Relaxed structures: amorphous Ta51Ti25Hf24 oxide

A learned potential made each cell by melting and quenching, and DFT then relaxed it at 0 K.

A cell of the glass, with its volume free (Hf8O70Ta16Ti7), relaxed in r2SCAN+rVV10:
101
Lattice="10.8157 0 0 0 10.8157 0 0 0 10.8157" pbc="T T T"
Ta 2.003 5.545 0.041
O 6.884 0.547 0.24
O 4.519 1.573 0.167
Ta 4.693 3.439 0.217
Ta 5.233 7.05 0.18
Ta 1.628 1.984 0.285
O 6.735 3.248 0.267
O 4.041 5.371 0.426
O 5.966 8.798 0.516
Ta 5.06 10.497 0.626
O 1.144 9.092 0.716
Ta 8.127 4.666 0.751
O 6.651 5.876 0.81
O 3.481 9.506 1.149
O 1.161 4.526 1.342
O 9.281 8.536 1.311
O 0.453 1.02 1.574
O 9.244 5.921 1.729
O 2.074 6.745 1.656
O 2.639 2.293 1.881
Hf 6.957 1.967 2.014
O 8.392 3.376 2.115
O 5.223 3.399 2.176
O 4.806 7.238 2.241
Hf 9.863 10.445 2.252
O 5.345 0.29 2.414
O 8.243 0.593 2.471
Ta 2.044 8.643 2.535
Ta 9.349 7.404 2.901
O 0.214 8.701 2.973
Hf 1.61 5.362 3.22
O 2.402 10.289 3.322
Hf 1.624 1.427 3.369
O 7.578 6.909 3.531
O 3.384 4.638 3.694
O 0.802 3.419 3.785
Ta 5.754 7.311 3.786
O 8.779 9.134 3.817
O 10.618 0.46 3.942
O 6.221 1.994 4.046
O 2.152 7.362 4.025
Ta 4.834 3.535 4.083
O 10.617 6.401 4.074
O 5.933 9.153 4.099
O 3.692 1.823 4.224
Ti 5.221 0.348 4.377
O 6.042 4.97 4.604
O 8.739 4.668 4.995
O 4.42 6.983 5.087
Ti 7.738 9.536 5.295
O 1.635 1.126 5.431
Hf 10.49 3.927 5.368
O 1.391 5.223 5.608
Ta 0.882 7.365 5.719
O 0.503 9.18 5.686
O 6.428 0.039 5.825
Ta 10.714 0.183 5.929
O 4.039 10.797 5.856
O 10.073 2.144 6.069
O 4.516 3.15 6.101
Ti 3.182 1.721 6.203
Ta 7.332 4.934 6.192
O 7.596 8.058 6.258
O 8.94 10.461 6.279
O 2.413 7.485 6.791
O 7.009 3.313 6.934
Ta 4.246 6.93 6.934
O 6.062 6.196 6.953
O 10.663 6.83 7.16
O 1.9 2.9 7.255
Ti 1.923 4.678 7.38
O 10.502 4.278 7.465
O 4.896 8.553 7.497
O 8.334 5.8 7.619
Hf 5.229 10.509 7.608
O 0.432 0.501 7.713
O 3.6 5.262 7.651
Ti 5.454 2.723 7.842
O 4.013 1.408 7.851
Ti 7.393 7.479 8.069
Hf 10.583 2.312 8.187
O 6.338 1.209 8.47
O 7.166 9.595 8.489
O 8.803 1.718 8.746
Ti 10.102 5.821 8.754
O 1.29 5.235 9.019
O 1.083 8.924 9.007
O 8.976 7.559 9.117
O 5.2 3.805 9.198
O 6.086 7.011 9.328
Ta 7.896 0.268 9.458
O 4.315 10.087 9.551
O 9.109 4.745 9.963
O 0.245 2.688 10.069
Ta 2.514 9.343 10.087
O 2.095 0.457 10.179
O 3.361 7.498 10.177
Hf 10.322 8.524 10.298
O 2.759 3.544 10.387
O 0.245 6.637 10.431
O 9.413 10.376 10.35

A cell of the glass, with its volume free (Hf7O70Ta16Ti8), relaxed in r2SCAN+rVV10:
101
Lattice="10.8598 0 0 0 10.8598 0 0 0 10.8598" pbc="T T T"
Ti 7.188 5.227 0.005
O 4.393 0.756 0.1
O 4.169 3.584 0.085
O 1.724 9.647 0.234
O 1.798 1.609 0.329
O 9.093 2.302 0.692
O 7.609 7.127 0.783
Ta 5.839 10.756 0.805
O 5.423 5.956 0.875
Ti 9.309 7.906 0.961
O 6.731 3.895 1.26
Ti 5.883 7.689 1.333
O 0.793 4.074 1.39
O 2.16 7.629 1.519
Ta 4.7 4.194 1.769
O 9.199 9.424 1.833
O 6.616 1.289 1.861
O 3.723 10.115 1.906
O 10.03 6.71 2.128
Ta 8.026 2.517 2.212
O 3.319 5.383 2.247
O 6.207 9.439 2.234
Ti 2.002 9.52 2.206
Hf 1.472 2.168 2.274
O 3.375 2.7 2.349
O 0.831 0.173 2.416
O 8.971 4.292 2.717
Ta 10.795 5.028 2.727
O 4.904 7.471 2.991
O 9.283 1.414 3.072
Ti 2.988 6.861 3.207
O 0.485 8.767 3.425
O 5.27 3.717 3.538
Hf 9.978 10.303 3.477
Ti 4.684 9.647 3.551
O 0.533 3.426 3.729
O 1.178 6.248 3.816
O 2.97 8.778 3.787
O 4.87 0.48 3.943
O 6.878 6.01 4.014
O 2.134 1.517 4.196
Hf 4.104 2.291 4.329
O 7.564 2.908 4.264
Ti 8.022 4.771 4.416
O 8.125 10.612 4.469
O 9.818 5.602 4.697
O 9.232 8.488 4.821
O 3.659 6.237 4.856
Ta -0.001 7.553 4.884
O 5.906 9.007 4.948
O 10.592 0.812 5.123
Hf 5.516 7.026 5.131
Hf 8.671 1.502 5.297
O 2.829 3.647 5.286
Ta 0.978 2.477 5.464
O 9.888 3.079 5.839
O 1.016 8.613 5.993
Hf 7.661 9.335 5.997
O 4.526 1.774 6.296
O 7.952 4.846 6.316
O 3.064 10.101 6.275
Ta 3.125 5.129 6.542
O 7.09 7.341 6.467
O 0.994 4.393 6.573
Ta 10.021 4.879 6.694
O 5.21 5.488 6.671
O 10.301 6.791 6.85
O 7.914 0.503 6.9
O 1.69 1.652 6.932
O 2.323 6.7 7.047
O 4.399 8.166 7.042
Ta 3.373 0.757 7.336
Ti 2.346 8.655 7.286
O 9.274 9.313 7.472
Ta 6.826 5.815 7.787
O 6.759 9.491 8.031
O 3.34 4.306 8.18
O 9.411 4.184 8.288
O 1.948 10.396 8.534
Ta 9.874 7.895 8.627
O 0.936 8.103 8.63
O 8.483 6.627 8.658
Ta 5.092 8.675 8.695
O 4.399 10.531 8.691
Ta 8.253 10.647 8.787
O 9.201 1.427 9.039
O 3.037 1.841 9.012
O 5.904 6.94 9.002
O 6.79 4.517 9.214
O 3.303 8.149 9.411
O 0.555 3.262 9.688
Ta 9.642 3.136 9.875
Hf 2.548 3.668 9.861
O 9.059 9.22 9.887
O 7.068 0.143 10.239
Ta 2.671 0.258 10.174
O 2.096 5.733 10.228
Ta 1.788 7.52 10.42
O 10.608 7.378 10.522
O 8.915 4.747 10.79
O 5.462 8.877 10.8

A cell of the glass, with its volume free (Hf8O72Ta16Ti8), relaxed in r2SCAN+rVV10:
104
Lattice="11.1322 0 0 0 11.1322 0 0 0 11.1322" pbc="T T T"
O 5.933 7.803 0.033
Ti 6.215 9.839 0.069
O 9.675 10.721 0.33
O 10.178 2.142 0.54
Ta 2.216 5.321 0.463
O 4.01 6.21 0.48
O 10.744 8.108 0.616
O 2.742 9.117 0.563
O 3.124 1.057 0.695
O 0.338 5.595 0.745
O 6.768 5.688 0.967
O 7.25 2.511 1.192
O 5.626 10.894 1.389
O 2.597 3.857 1.575
O 7.526 9.346 1.55
Hf 9.599 9.363 1.74
O 9.481 4.426 1.889
Ta 5.361 6.821 1.909
O 2.129 6.817 2.024
Ti 0.264 6.975 2.245
Hf 2.837 2.036 2.329
Ta 10.365 2.705 2.34
Ta 8.206 5.696 2.316
O 0.854 1.808 2.506
O 9.236 7.339 2.518
O 4.801 8.552 2.475
Hf 2.566 8.827 2.568
O 4.857 2.271 2.839
O 0.595 8.774 2.776
Ti 6.296 10 2.95
Ta 6.663 2.354 3.04
O 4.371 5.681 3.015
O 7.035 4.254 3.24
O 6.778 6.886 3.163
O 2.846 10.754 3.249
O 9.121 1.865 3.423
O 9.791 10.438 3.407
O 6.983 0.524 3.622
O 0.136 6.164 3.804
O 10.979 3.693 4.076
O 7.37 9.11 4.164
O 8.634 5.672 4.26
O 2.683 1.894 4.51
O 3.01 7.733 4.542
O 2.294 4.451 4.586
O 5.11 10.528 4.63
Ta 3.452 5.832 4.67
Ti 8.248 7.606 4.751
Ta 9.915 0.374 4.942
Ta 3.417 0.167 5.013
O 6.646 2.61 5.055
Ta 10.396 5.089 5.252
O 0.148 1.547 5.369
Hf 7.176 4.599 5.427
Ti 1.37 2.948 5.46
O 5.01 5.059 5.497
Hf 6.444 0.653 5.764
O 7.035 6.84 5.816
O 9.942 6.973 5.82
O 10.771 10.157 6.003
O 8.471 0.62 6.095
O 8.979 4.108 6.088
O 2.613 10.084 6.141
O 4.497 1.194 6.33
O 8.531 8.765 6.37
O 0.496 4.569 6.588
O 1.084 7.872 6.605
O 3.197 6.211 6.72
O 4.929 8.173 6.721
Ta 2.952 8.259 6.729
Ta 10.453 8.512 6.883
Ti 6.72 8.395 7.046
O 1.897 2.732 7.149
O 6.651 10.249 7.226
O 6.592 4.81 7.382
Ta 4.814 5.262 7.55
O 6.56 1.546 7.715
O 4.161 3.635 8.065
Ti 4.702 1.838 8.191
Ti 7.832 0.225 8.398
Ta 0.882 3.828 8.53
O 2.912 8.617 8.55
O 7.171 7.652 8.633
O 9.601 11.022 8.611
O 10.461 8.262 8.721
O 3.534 0.734 8.858
O 10.888 5.266 8.985
O 11.039 2.418 9.114
O 4.92 6.361 9.123
O 8.406 1.779 9.628
O 7.175 4.566 9.876
O 7.203 10.597 9.911
O 5.485 2.197 9.988
O 2.089 4.216 9.965
Ta 7.054 6.467 10.123
Hf 10.908 6.923 10.148
O 0.919 0.045 10.153
Ta 10.353 0.81 10.186
O 1.895 6.875 10.24
Hf 3.743 7.82 10.227
O 4.634 9.707 10.19
Ta 7.116 2.793 10.479
Hf 2.865 10.88 10.482
O 8.797 6.67 10.599

A cell of the glass, with its volume free (Hf7O70Ta16Ti8), relaxed in r2SCAN+rVV10:
101
Lattice="10.993 0 0 0 10.993 0 0 0 10.993" pbc="T T T"
O 3.754 7.172 0.044
O 9.33 3.251 0.102
O 9.083 7.779 0.177
Ti 10.527 9.123 0.298
O 9.948 10.783 0.366
Ta 0.081 4.131 0.553
O 1.719 5.209 0.686
O 6.095 1.136 0.839
O 7.294 9.607 0.756
Hf 8.079 0.405 0.915
O 1.216 8.832 0.917
O 6.21 6.957 1.005
O 6.662 3.81 1.09
Ti 7.621 7.923 1.339
Hf 4.32 0.355 1.59
O 4.264 2.576 1.623
Ti 8.355 3.664 1.737
O 0.675 2.734 1.789
Ta 4.492 7.273 1.868
O 4.406 5.338 1.973
O 9.957 4.708 2.113
O 4.62 9.302 2.122
O 8.517 1.987 2.291
O 10.239 9.009 2.405
O 2.58 0.634 2.574
O 2.74 7.35 2.584
O 8.694 7.056 2.697
Ta 1.12 8.261 2.772
O 8.41 10.673 2.953
Ta 4.224 3.879 3.109
O 7.033 8.716 3.22
Ta 1.382 1.874 3.254
O 10.845 0.784 3.418
O 0.287 6.748 3.381
O 2.479 3.49 3.453
O 7.798 4.624 3.46
O 5.08 0.296 3.59
Ta 8.87 8.803 3.727
O 5.076 7.383 3.812
Hf 9.751 5.635 4.005
Ta 5.336 9.384 4.044
Ta 9.161 0.972 4.238
O 1.403 9.354 4.247
O 5.619 3.275 4.253
O 9.433 3.056 4.519
O 3.81 5.293 4.611
O 7.398 1.721 4.69
Ta 7.493 3.697 5.089
O 9.063 7.355 5.117
O 9.327 10.059 5.133
O 0.99 2.423 5.163
O 0.403 4.975 5.319
O 3.916 9.246 5.301
Hf 5.498 1.273 5.433
O 6.474 10.234 5.36
O 3.687 2.026 5.602
Ti 5.107 6.421 5.604
O 6.571 5.327 5.911
Ti 2.389 5.473 5.856
Ti 10.649 3.352 6.046
O 8.911 4.828 5.989
O 1.858 0.29 6.128
O 9.78 1.206 6.097
Ta 2.112 9.503 6.068
O 1.775 7.319 6.239
O 6.293 7.822 6.415
Ti 2.298 2.133 6.735
O 6.492 2.682 6.727
O 2.441 4.048 6.86
O 3.95 6.267 6.855
Hf 8.108 6.665 6.852
O 0.321 9.264 6.977
O 5.115 0.178 7.137
Hf 9.676 10.474 7.172
Ta 6.534 9.615 7.306
O 8.348 8.822 7.5
O 7.687 0.219 7.64
O 0.269 2.805 7.671
O 10.105 6.633 7.727
Hf 0.813 7.542 8.011
O 2.847 9.523 7.986
O 8.815 2.956 8.112
O 2.928 1.339 8.281
Ta 7.112 2.044 8.462
O 10.485 0.456 8.736
O 7.835 6.374 8.814
Ta 3.98 10.847 8.842
O 5.534 9.479 8.86
O 2.007 6.176 8.953
Ta 10.103 2.176 9.295
O 5.44 1.461 9.391
O 6.67 3.575 9.546
Ti 9.404 6.797 9.577
O 10.782 8.385 9.554
O 8.253 1.299 9.973
O 0.657 2.935 10.172
O 4.086 4.077 10.292
O 10.371 5.506 10.32
Ta 2.987 5.615 10.399
O 3.701 10.885 10.721
Ta 5.507 2.877 10.88
